Relaxed structures from a DFT study of Nb on Rh's site at the 1/2⟨110⟩ 60° dislocation in Rh (Fm-3m)

They can include metastable forms and reference structures, such as a clean host or a free molecule. Learned potentials proposed many of the starting structures, and made any amorphous part.

The defect in the dipole's cell (NbRh629), relaxed in PBEsol with the first 423 atoms held:
630
Lattice="40.6923 0 -0.6684 1.2043 26.2167 0.6924 0 0 8.0214" pbc="T T T"
Rh 19.523 1.009 -0.283
Rh 24.29 0.858 -0.246
Rh 25.884 3.016 -0.175
Rh 21.156 3.115 -0.21
Rh 22.783 5.244 -0.15
Rh 38.204 7.618 -0.202
Rh 30.61 3.037 -0.112
Rh 35.337 3.162 -0.056
Rh 27.461 5.187 -0.125
Rh 32.133 5.243 -0.098
Rh 36.815 5.379 -0.078
Rh 24.398 7.395 -0.107
Rh 29.011 7.377 -0.102
Rh 19.806 7.525 -0.113
Rh 33.62 7.463 -0.122
Rh 25.966 9.565 -0.075
Rh 21.406 9.667 -0.066
Rh 40.088 3.338 0.003
Rh 22.964 11.813 -0.026
Rh 23.121 18.385 0.141
Rh 2.021 7.829 0.24
Rh 22.22 22.829 0.285
Rh 23.88 24.935 0.37
Rh 0.868 5.543 0.703
Rh 2.701 1.299 0.774
Rh 7.524 1.367 0.937
Rh 4.237 3.482 0.891
Rh 17.13 1.117 1.041
Rh 12.33 1.321 1.006
Rh 9.119 3.534 1.036
Rh 40.47 7.722 1.049
Rh 21.91 0.917 1.071
Rh 23.523 3.05 1.142
Rh 18.78 3.206 1.115
Rh 13.991 3.427 1.091
Rh 5.761 5.64 1.101
Rh 28.246 3.013 1.191
Rh 25.124 5.201 1.198
Rh 29.797 5.202 1.227
Rh 20.435 5.313 1.179
Rh 34.471 5.305 1.249
Rh 15.682 5.508 1.171
Rh 10.679 5.668 1.161
Rh 22.096 7.448 1.227
Rh 26.704 7.371 1.234
Rh 31.317 7.41 1.23
Rh 35.918 7.533 1.186
Rh 17.535 7.624 1.223
Rh 13.092 7.872 1.235
Rh 32.972 3.09 1.255
Rh 37.709 3.246 1.306
Rh 39.172 5.462 1.281
Rh 8.712 7.89 1.279
Rh 23.683 9.601 1.267
Rh 28.251 9.561 1.252
Rh 19.139 9.757 1.275
Rh 14.644 9.988 1.295
Rh 10.167 10.113 1.344
Rh 25.233 11.763 1.299
Rh 20.701 11.896 1.32
Rh 16.198 12.118 1.341
Rh 4.257 7.856 1.431
Rh 5.706 10.07 1.444
Rh 7.198 12.293 1.428
Rh 11.697 12.292 1.371
Rh 22.263 14.033 1.359
Rh 17.765 14.255 1.383
Rh 13.247 14.443 1.402
Rh 8.709 14.504 1.432
Rh 19.325 16.389 1.43
Rh 14.805 16.59 1.442
Rh 2.382 25.305 1.436
Rh 2.685 12.212 1.54
Rh 4.172 14.444 1.496
Rh 5.676 16.668 1.478
Rh 10.244 16.691 1.451
Rh 20.916 18.511 1.486
Rh 16.405 18.732 1.489
Rh 7.199 18.879 1.478
Rh 11.812 18.861 1.483
Rh 22.987 20.644 1.546
Rh 18.137 20.854 1.539
Rh 4.077 21.012 1.474
Rh 13.427 21.012 1.526
Rh 8.749 21.069 1.501
Rh 5.6 23.218 1.488
Rh 7.151 25.407 1.544
Rh 1.209 9.975 1.613
Rh 19.818 22.943 1.608
Rh 15.054 23.141 1.586
Rh 10.326 23.24 1.551
Rh 11.919 25.398 1.622
Rh 21.478 25.03 1.687
Rh 16.687 25.248 1.658
Rh 0.304 1.219 2.051
Rh 1.797 3.434 2.077
Rh 5.11 1.342 2.204
Rh 9.931 1.367 2.315
Rh 6.673 3.512 2.323
Rh 3.327 5.594 2.303
Rh 24.29 0.858 2.428
Rh 19.523 1.009 2.391
Rh 14.732 1.227 2.363
Rh 16.392 3.313 2.441
Rh 11.568 3.517 2.406
Rh 25.884 3.016 2.499
Rh 21.156 3.115 2.464
Rh 22.783 5.244 2.524
Rh 27.461 5.187 2.549
Rh 18.073 5.403 2.511
Rh 13.223 5.612 2.504
Rh 8.193 5.663 2.482
Rh 38.204 7.618 2.472
Rh 30.61 3.037 2.562
Rh 35.337 3.162 2.617
Rh 32.133 5.243 2.576
Rh 36.815 5.379 2.596
Rh 24.398 7.395 2.567
Rh 29.011 7.377 2.572
Rh 19.806 7.525 2.561
Rh 33.62 7.463 2.552
Rh 15.296 7.746 2.563
Rh 10.905 7.923 2.589
Rh 25.966 9.565 2.599
Rh 21.406 9.667 2.608
Rh 16.886 9.868 2.619
Rh 22.964 11.813 2.648
Rh 40.088 3.338 2.677
Rh 6.492 7.859 2.666
Rh 7.936 10.096 2.723
Rh 12.404 10.082 2.652
Rh 18.446 12.002 2.666
Rh 13.949 12.223 2.691
Rh 9.446 12.31 2.731
Rh 20.013 14.139 2.709
Rh 15.511 14.36 2.73
Rh 4.946 12.263 2.812
Rh 6.442 14.485 2.795
Rh 10.978 14.492 2.751
Rh 21.568 16.268 2.755
Rh 17.072 16.499 2.775
Rh 7.96 16.694 2.798
Rh 12.528 16.655 2.783
Rh 23.121 18.385 2.815
Rh 18.676 18.633 2.826
Rh 4.893 18.845 2.82
Rh 14.114 18.809 2.823
Rh 9.506 18.885 2.816
Rh 6.413 21.054 2.822
Rh 3.238 23.165 2.794
Rh 4.764 25.371 2.82
Rh 2.021 7.829 2.913
Rh 3.464 10.04 2.855
Rh 20.527 20.749 2.879
Rh 15.775 20.943 2.871
Rh 11.086 21.055 2.852
Rh 17.43 23.051 2.935
Rh 7.963 23.243 2.859
Rh 12.687 23.206 2.908
Rh 9.538 25.418 2.928
Rh 22.22 22.829 2.959
Rh 23.88 24.935 3.044
Rh 19.08 25.14 3.009
Rh 14.3 25.339 2.979
Rh 2.701 1.299 3.447
Rh 0.868 5.543 3.376
Rh 7.524 1.367 3.611
Rh 4.237 3.482 3.565
Rh 21.91 0.917 3.744
Rh 17.13 1.117 3.714
Rh 12.33 1.321 3.679
Rh 9.119 3.534 3.71
Rh 40.47 7.722 3.722
Rh 23.523 3.05 3.816
Rh 18.78 3.206 3.788
Rh 13.991 3.427 3.765
Rh 15.682 5.508 3.845
Rh 5.761 5.64 3.775
Rh 10.679 5.668 3.835
Rh 28.247 3.013 3.864
Rh 32.972 3.09 3.929
Rh 25.124 5.201 3.871
Rh 29.797 5.202 3.901
Rh 20.435 5.313 3.852
Rh 34.471 5.305 3.923
Rh 22.096 7.448 3.901
Rh 26.704 7.371 3.908
Rh 31.317 7.41 3.904
Rh 35.918 7.533 3.86
Rh 17.535 7.624 3.897
Rh 13.092 7.872 3.909
Rh 23.683 9.601 3.941
Rh 28.251 9.561 3.926
Rh 19.139 9.757 3.949
Rh 37.709 3.246 3.98
Rh 39.172 5.462 3.955
Rh 8.712 7.89 3.953
Rh 14.644 9.988 3.969
Rh 10.167 10.113 4.018
Rh 25.233 11.763 3.972
Rh 20.7 11.896 3.994
Rh 16.198 12.118 4.015
Rh 11.697 12.292 4.044
Rh 22.263 14.033 4.033
Rh 4.257 7.856 4.105
Rh 5.706 10.07 4.117
Rh 7.198 12.293 4.102
Rh 17.765 14.255 4.057
Rh 13.247 14.443 4.076
Rh 8.709 14.504 4.106
Rh 19.325 16.389 4.104
Rh 14.805 16.59 4.116
Rh 10.244 16.691 4.125
Rh 4.077 21.012 4.148
Rh 2.382 25.305 4.11
Rh 2.685 12.212 4.213
Rh 4.172 14.444 4.17
Rh 5.676 16.668 4.152
Rh 20.916 18.511 4.16
Rh 16.405 18.732 4.162
Rh 7.199 18.879 4.152
Rh 11.812 18.861 4.156
Rh 22.987 20.644 4.22
Rh 18.137 20.854 4.213
Rh 13.427 21.012 4.2
Rh 8.749 21.069 4.175
Rh 5.6 23.218 4.161
Rh 10.326 23.24 4.225
Rh 7.151 25.407 4.217
Rh 1.209 9.975 4.286
Rh 19.818 22.943 4.282
Rh 15.054 23.141 4.26
Rh 16.687 25.248 4.332
Rh 11.919 25.398 4.295
Rh 21.478 25.03 4.36
Rh 0.304 1.219 4.725
Rh 1.797 3.434 4.751
Rh 5.11 1.342 4.877
Rh 14.732 1.227 5.036
Rh 9.931 1.367 4.989
Rh 6.672 3.512 4.996
Rh 3.327 5.594 4.977
Rh 24.29 0.858 5.102
Rh 19.523 1.009 5.065
Rh 21.156 3.115 5.138
Rh 16.392 3.313 5.115
Rh 11.568 3.517 5.079
Rh 38.204 7.618 5.146
Rh 25.884 3.016 5.173
Rh 30.61 3.037 5.236
Rh 22.783 5.244 5.198
Rh 27.461 5.187 5.223
Rh 32.133 5.243 5.25
Rh 18.073 5.403 5.184
Rh 13.223 5.612 5.177
Rh 8.193 5.663 5.156
Rh 24.398 7.395 5.241
Rh 29.011 7.377 5.246
Rh 19.806 7.525 5.234
Rh 33.62 7.463 5.226
Rh 15.296 7.746 5.237
Rh 35.337 3.162 5.291
Rh 40.088 3.338 5.35
Rh 36.815 5.379 5.27
Rh 6.492 7.859 5.34
Rh 10.905 7.923 5.263
Rh 25.966 9.565 5.272
Rh 21.406 9.667 5.282
Rh 16.886 9.868 5.293
Rh 12.404 10.082 5.325
Rh 22.964 11.813 5.321
Rh 18.446 12.002 5.34
Rh 7.936 10.096 5.397
Rh 13.949 12.223 5.365
Rh 9.446 12.31 5.404
Rh 20.013 14.139 5.382
Rh 15.511 14.36 5.403
Rh 10.978 14.492 5.425
Rh 21.568 16.268 5.429
Rh 17.072 16.499 5.448
Rh 3.464 10.04 5.529
Rh 4.946 12.263 5.486
Rh 6.442 14.485 5.469
Rh 7.96 16.694 5.472
Rh 12.528 16.655 5.456
Rh 23.121 18.385 5.488
Rh 18.676 18.633 5.5
Rh 4.893 18.845 5.494
Rh 14.114 18.809 5.497
Rh 9.506 18.885 5.49
Rh 15.775 20.943 5.544
Rh 6.413 21.054 5.496
Rh 11.086 21.055 5.526
Rh 3.238 23.165 5.468
Rh 7.963 23.243 5.533
Rh 4.764 25.371 5.494
Rh 2.021 7.829 5.587
Rh 20.527 20.749 5.552
Rh 22.22 22.829 5.633
Rh 17.43 23.051 5.608
Rh 12.687 23.206 5.582
Rh 9.538 25.418 5.602
Rh 23.88 24.935 5.718
Rh 19.08 25.14 5.682
Rh 14.3 25.339 5.653
Rh 0.868 5.543 6.05
Rh 2.701 1.299 6.121
Rh 4.237 3.482 6.239
Rh 7.524 1.367 6.284
Rh 21.91 0.917 6.418
Rh 17.13 1.117 6.388
Rh 12.33 1.321 6.353
Rh 13.991 3.427 6.438
Rh 9.119 3.534 6.383
Rh 5.761 5.64 6.449
Rh 40.47 7.722 6.396
Rh 23.523 3.05 6.489
Rh 28.247 3.013 6.538
Rh 18.78 3.206 6.462
Rh 25.124 5.201 6.545
Rh 20.435 5.313 6.526
Rh 15.682 5.508 6.518
Rh 10.679 5.668 6.509
Rh 35.918 7.533 6.533
Rh 32.972 3.09 6.603
Rh 29.797 5.202 6.575
Rh 34.471 5.305 6.596
Rh 39.172 5.462 6.629
Rh 22.096 7.448 6.574
Rh 26.704 7.371 6.581
Rh 31.317 7.41 6.577
Rh 17.535 7.624 6.571
Rh 8.712 7.89 6.627
Rh 13.092 7.872 6.583
Rh 23.683 9.601 6.614
Rh 28.251 9.561 6.599
Rh 19.139 9.757 6.622
Rh 14.644 9.988 6.643
Rh 25.233 11.763 6.646
Rh 37.709 3.246 6.654
Rh 10.167 10.113 6.691
Rh 20.701 11.896 6.667
Rh 16.198 12.118 6.689
Rh 11.697 12.292 6.718
Rh 22.263 14.033 6.706
Rh 17.765 14.255 6.731
Rh 4.257 7.856 6.778
Rh 5.706 10.071 6.791
Rh 7.198 12.293 6.775
Rh 4.172 14.444 6.843
Rh 13.247 14.443 6.75
Rh 8.709 14.504 6.78
Rh 19.325 16.389 6.778
Rh 14.805 16.59 6.79
Rh 5.676 16.668 6.826
Rh 10.244 16.691 6.799
Rh 20.916 18.511 6.834
Rh 16.405 18.732 6.836
Rh 7.199 18.879 6.826
Rh 11.812 18.861 6.83
Rh 4.077 21.012 6.821
Rh 8.749 21.069 6.848
Rh 5.6 23.218 6.835
Rh 2.382 25.305 6.784
Rh 2.685 12.212 6.887
Rh 22.987 20.644 6.893
Rh 18.137 20.854 6.886
Rh 13.427 21.012 6.874
Rh 15.054 23.141 6.934
Rh 10.326 23.24 6.898
Rh 7.151 25.407 6.891
Rh 1.209 9.975 6.96
Rh 19.818 22.943 6.956
Rh 21.478 25.03 7.035
Rh 16.687 25.248 7.006
Rh 11.919 25.398 6.969
Rh 0.304 1.219 7.398
Rh 1.797 3.434 7.424
Rh 5.11 1.342 7.551
Rh 14.732 1.227 7.71
Rh 9.931 1.367 7.662
Rh 6.672 3.512 7.67
Rh 3.327 5.594 7.651
Rh 16.392 3.313 7.788
Rh 11.568 3.517 7.753
Rh 8.193 5.663 7.829
Rh 18.073 5.403 7.858
Rh 13.223 5.612 7.851
Rh 15.296 7.746 7.911
Rh 10.905 7.924 7.936
Rh 6.492 7.859 8.014
Rh 16.886 9.868 7.967
Rh 12.404 10.082 7.999
Rh 18.446 12.002 8.014
Rh 13.949 12.223 8.038
Rh 7.936 10.096 8.07
Rh 9.446 12.31 8.078
Rh 20.013 14.139 8.057
Rh 15.511 14.36 8.078
Rh 6.442 14.485 8.143
Rh 10.978 14.492 8.1
Rh 21.568 16.268 8.102
Rh 17.072 16.499 8.123
Rh 7.96 16.694 8.146
Rh 12.528 16.655 8.131
Rh 3.238 23.165 8.142
Rh 3.464 10.04 8.202
Rh 4.946 12.263 8.16
Rh 18.676 18.633 8.174
Rh 4.893 18.845 8.168
Rh 14.114 18.809 8.171
Rh 9.506 18.885 8.164
Rh 20.527 20.749 8.227
Rh 15.775 20.943 8.219
Rh 6.413 21.054 8.171
Rh 11.086 21.055 8.2
Rh 7.963 23.243 8.207
Rh 4.764 25.371 8.168
Rh 17.43 23.051 8.283
Rh 12.687 23.206 8.256
Rh 14.3 25.339 8.327
Rh 9.538 25.418 8.276
Rh 19.08 25.14 8.357
Rh 39.64 9.875 -0.299
Rh 29.056 0.852 -0.174
Rh 35.098 9.698 -0.169
Rh 36.581 11.942 -0.228
Rh 33.527 14.046 -0.155
Rh 33.827 0.95 -0.065
Rh 30.534 9.586 -0.101
Rh 27.501 11.75 -0.055
Rh 32.039 11.81 -0.117
Rh 30.505 16.185 -0.055
Rh 38.598 1.122 0.005
Rh 24.514 13.964 0.007
Rh 29.012 13.962 -0.048
Rh 26.044 16.14 0.037
Rh 27.496 18.366 0.106
Rh 25.527 20.587 0.217
Rh 30.435 20.619 0.27
Rh 27.088 22.722 0.339
Rh 28.682 24.891 0.436
Rh 31.959 22.79 0.46
Rh 35.333 20.74 0.607
Rh 33.504 24.959 0.589
Rh 36.837 22.938 0.7
Rh 38.302 25.132 0.697
Rh 40.088 20.876 0.779
Rh 41.566 23.093 0.761
Rh 40.326 14.304 0.944
Rh 38.713 18.636 0.911
Rh 38.847 12.04 1.033
Rh 37.269 16.371 1.012
Rh 26.671 0.839 1.119
Rh 37.374 9.777 1.111
Rh 35.795 14.114 1.1
Rh 31.445 0.887 1.222
Rh 32.817 9.634 1.208
Rh 34.31 11.874 1.171
Rh 31.258 13.976 1.245
Rh 32.75 16.227 1.212
Nb 34.206 18.495 1.162
Rh 36.21 1.033 1.309
Rh 29.769 11.771 1.258
Rh 26.765 13.944 1.322
Rh 28.276 16.16 1.333
Rh 23.807 16.173 1.4
Rh 29.717 18.397 1.397
Rh 1.116 16.554 1.549
Rh 25.306 18.33 1.465
Rh 2.594 18.792 1.498
Rh 28.012 20.593 1.572
Rh 24.641 22.739 1.644
Rh 32.816 20.673 1.711
Rh 29.533 22.748 1.724
Rh 26.277 24.889 1.734
Rh 31.094 24.92 1.835
Rh 34.401 22.821 1.948
Rh 35.9 25.034 1.992
Rh 37.728 20.793 2.085
Rh 39.197 23.008 2.072
Rh 40.692 25.222 2.068
Rh 40.994 18.721 2.195
Rh 41.112 12.135 2.288
Rh 39.533 16.473 2.275
Rh 36.458 18.511 2.329
Rh 39.64 9.876 2.375
Rh 36.581 11.941 2.441
Rh 38.058 14.208 2.357
Rh 35.01 16.271 2.446
Rh 29.056 0.852 2.501
Rh 35.098 9.697 2.504
Rh 33.529 14.048 2.516
Rh 33.828 0.95 2.609
Rh 30.534 9.585 2.573
Rh 27.502 11.751 2.619
Rh 32.039 11.808 2.559
Rh 29.013 13.964 2.628
Rh 30.505 16.186 2.616
Rh 38.599 1.123 2.679
Rh 24.514 13.964 2.68
Rh 26.044 16.14 2.71
Rh 31.941 18.409 2.662
Rh 3.395 16.62 2.844
Rh 27.496 18.364 2.775
Rh 1.74 20.951 2.799
Rh 1.903 14.383 2.885
Rh 25.527 20.587 2.891
Rh 30.433 20.616 2.95
Rh 27.087 22.723 3.012
Rh 28.682 24.891 3.109
Rh 31.958 22.794 3.154
Rh 35.325 20.706 3.304
Rh 33.506 24.96 3.263
Rh 36.808 22.911 3.368
Rh 41.566 23.093 3.436
Rh 38.299 25.129 3.371
Rh 40.088 20.878 3.452
Rh 40.327 14.303 3.617
Rh 38.728 18.633 3.596
Rh 38.848 12.039 3.706
Rh 37.267 16.369 3.694
Rh 26.67 0.839 3.793
Rh 37.373 9.78 3.787
Rh 34.308 11.864 3.844
Rh 35.799 14.086 3.788
Rh 34.2 18.406 3.816
Rh 31.444 0.888 3.896
Rh 32.817 9.632 3.882
Rh 29.769 11.77 3.931
Rh 31.269 13.993 3.916
Rh 32.751 16.218 3.88
Rh 36.209 1.031 3.982
Rh 26.765 13.944 3.996
Rh 28.274 16.159 4.007
Rh 23.807 16.173 4.074
Rh 25.307 18.33 4.14
Rh 29.696 18.406 4.088
Rh 1.117 16.554 4.222
Rh 2.593 18.791 4.173
Rh 28.001 20.595 4.245
Rh 24.64 22.739 4.318
Rh 32.868 20.653 4.385
Rh 29.528 22.746 4.398
Rh 26.277 24.889 4.408
Rh 31.093 24.918 4.509
Rh 34.399 22.816 4.618
Rh 39.191 23.006 4.744
Rh 35.902 25.032 4.665
Rh 40.69 25.221 4.742
Rh 37.722 20.786 4.758
Rh 39.538 16.466 4.949
Rh 40.993 18.722 4.87
Rh 39.641 9.875 5.048
Rh 41.112 12.135 4.962
Rh 38.065 14.207 5.03
Rh 36.443 18.52 5.021
Rh 36.581 11.942 5.118
Rh 35.009 16.271 5.126
Rh 29.056 0.85 5.173
Rh 30.534 9.586 5.247
Rh 35.098 9.695 5.179
Rh 32.038 11.811 5.232
Rh 33.529 14.043 5.193
Rh 33.827 0.949 5.282
Rh 27.502 11.751 5.293
Rh 29.015 13.963 5.3
Rh 30.508 16.191 5.289
Rh 31.956 18.407 5.308
Rh 38.598 1.123 5.352
Rh 24.514 13.963 5.354
Rh 26.043 16.14 5.384
Rh 3.395 16.619 5.518
Rh 27.495 18.365 5.455
Rh 1.742 20.952 5.472
Rh 1.903 14.383 5.559
Rh 25.519 20.588 5.565
Rh 30.438 20.614 5.62
Rh 27.085 22.722 5.687
Rh 31.963 22.776 5.814
Rh 28.68 24.891 5.784
Rh 33.504 24.958 5.934
Rh 35.32 20.707 5.975
Rh 36.81 22.912 6.045
Rh 38.298 25.128 6.043
Rh 40.09 20.879 6.127
Rh 41.567 23.093 6.109
Rh 38.728 18.635 6.244
Rh 40.328 14.302 6.293
Rh 38.848 12.038 6.381
Rh 35.801 14.093 6.441
Rh 37.269 16.369 6.359
Rh 26.671 0.839 6.467
Rh 37.373 9.78 6.457
Rh 34.309 11.866 6.52
Rh 34.191 18.418 6.515
Rh 31.445 0.886 6.57
Rh 32.817 9.633 6.556
Rh 29.769 11.771 6.605
Rh 31.267 13.996 6.594
Rh 32.751 16.222 6.558
Rh 36.21 1.033 6.656
Rh 26.765 13.943 6.67
Rh 23.807 16.173 6.748
Rh 28.273 16.156 6.681
Rh 29.703 18.399 6.736
Rh 25.306 18.329 6.811
Rh 2.592 18.791 6.844
Rh 1.117 16.553 6.898
Rh 28.007 20.595 6.92
Rh 24.64 22.739 6.992
Rh 32.876 20.66 7.07
Rh 29.531 22.747 7.071
Rh 26.277 24.89 7.082
Rh 31.092 24.921 7.18
Rh 34.397 22.83 7.293
Rh 35.901 25.034 7.338
Rh 37.731 20.791 7.433
Rh 39.197 23.011 7.417
Rh 40.693 25.223 7.415
Rh 40.995 18.721 7.546
Rh 41.112 12.135 7.636
Rh 39.533 16.473 7.622
Rh 38.059 14.208 7.704
Rh 36.461 18.525 7.679
Rh 35.003 16.291 7.808
Rh 31.951 18.405 7.993
Rh 1.741 20.951 8.147
Rh 1.903 14.383 8.233
Rh 3.395 16.62 8.192
